Relaxed structures: In0.875Ga0.125As/In0.25Al0.75As0.6875Sb0.3125 on In0.375Al0.625As(001)

Each layer is strained to the substrate's lattice, and an alloy is one quasirandom cell.

Bulk In0.25Al0.75As0.6875Sb0.3125, strained in its (001) plane (12 Al, 11 As, 4 In and 5 Sb atoms), relaxed in r2SCAN+rVV10:
32
Lattice="8.235 0 0 0 8.235 0 0 0 12.0133" pbc="T T T"
Al 4.197 4.032 0.778
Al 4.096 0.081 0.892
Al 8.119 4.139 0.868
In 0.02 8.21 0.971
Sb 2.075 4.121 2.324
As 6.125 4.103 2.331
As 2.19 0.01 2.415
As 6.048 0.012 2.401
Al 2.098 1.972 3.84
Al 6.124 2.063 3.78
Al 6.103 6.17 3.761
Al 2.112 6.273 3.822
As 8.227 2.02 5.077
As 8.232 6.213 5.06
As 4.113 2.035 5.27
As 4.101 6.194 5.261
In 0.122 4.112 6.621
Al 4.02 4.118 6.602
In 0.013 0.001 6.728
Al 4.106 8.224 6.702
As 2.2 4.089 8.239
Sb 6.087 4.182 8.16
As 6.062 8.176 8.153
As 2.18 0.018 8.257
Al 2.125 6.163 9.602
Al 2.21 2.061 9.702
Al 6.128 6.297 9.667
In 6.052 1.963 9.776
Sb 0.008 6.127 11.172
Sb 0.101 2.108 11.268
Sb 4.116 6.213 11.318
As 4.016 2.022 11.396

A superlattice of the two layers (19 Al, 42 As, 3 Ga, 26 In and 6 Sb atoms), relaxed in r2SCAN:
96
Lattice="8.235 0 0 0 8.235 0 0 0 36.7815" pbc="T T T"
In 8.229 4.127 0.646
In 4.141 0.013 0.695
Ga 4.121 4.115 0.697
In 8.2 8.233 0.67
As 2.045 0.015 2.25
As 2.14 4.109 2.168
As 6.091 4.117 2.17
As 6.18 0.006 2.296
In 6.164 2.095 3.837
In 6.159 6.146 3.825
In 2.067 6.16 3.806
In 2.065 2.081 3.851
As 4.11 6.174 5.424
As 8.233 6.165 5.407
As 4.13 2.064 5.463
As 8.216 2.071 5.452
In 4.139 4.139 7.045
In 8.205 4.139 7.045
In 4.138 8.216 7.041
In 8.203 8.214 7.045
As 2.064 0.003 8.611
As 2.056 4.117 8.591
As 6.17 4.215 8.697
As 6.158 8.136 8.714
In 2.079 2.075 10.196
In 6.156 2.069 10.205
In 2.075 6.163 10.19
Ga 6.156 6.162 10.206
As 4.202 6.091 11.739
As 8.142 6.175 11.656
As 0.006 2.054 11.758
As 4.112 2.145 11.837
Ga 4.134 4.139 13.27
In 8.218 4.143 13.305
In 4.115 8.211 13.305
In 8.23 8.204 13.305
As 2.173 4.147 14.768
As 6.059 4.125 14.791
As 2.055 8.213 14.914
As 6.173 8.229 14.887
In 2.096 2.108 16.437
In 6.139 2.08 16.423
In 6.133 6.157 16.439
In 2.101 6.13 16.487
As 8.216 2.163 17.998
As 8.208 6.068 18.017
As 4.137 2.043 18.108
As 4.144 6.188 18.135
Al 4.138 0.004 19.519
In 8.219 0.003 19.507
Al 4.218 4.108 19.456
Al 8.122 4.11 19.474
As 2.167 0.003 20.981
Sb 2.066 4.11 20.953
As 6.155 4.112 20.987
As 6.071 8.233 21.043
Al 6.129 2.059 22.417
Al 6.132 6.169 22.421
Al 2.094 6.278 22.437
Al 2.103 1.952 22.453
As 0.002 2.011 23.719
As 0.011 6.212 23.732
As 4.111 2.027 23.906
As 4.094 6.196 23.887
Al 4.02 4.118 25.248
In 0.125 4.1 25.285
Al 4.103 8.22 25.348
In 0.015 0.005 25.394
Sb 6.082 4.177 26.83
As 6.055 8.178 26.814
As 2.187 0.018 26.919
As 2.208 4.085 26.904
Al 2.13 6.164 28.271
Al 6.122 6.304 28.338
Al 2.215 2.056 28.376
In 6.049 1.955 28.462
Sb 0.011 6.148 29.844
Sb 0.108 2.09 29.952
Sb 4.112 6.22 30.004
As 4.009 2.011 30.091
Al 4.193 4.032 31.474
Al 8.122 4.145 31.532
Al 4.082 0.077 31.626
In 0.044 8.205 31.707
Sb 2.059 4.131 33.012
As 6.141 4.105 32.998
As 6.048 0.015 33.123
As 2.199 0.009 33.208
Al 6.141 2.091 34.478
Al 6.115 6.15 34.458
Al 2.085 2.025 34.588
Al 2.11 6.23 34.592
As 8.203 2.05 35.836
As 8.2 6.193 35.809
As 4.14 2.165 35.96
As 4.145 6.082 35.979
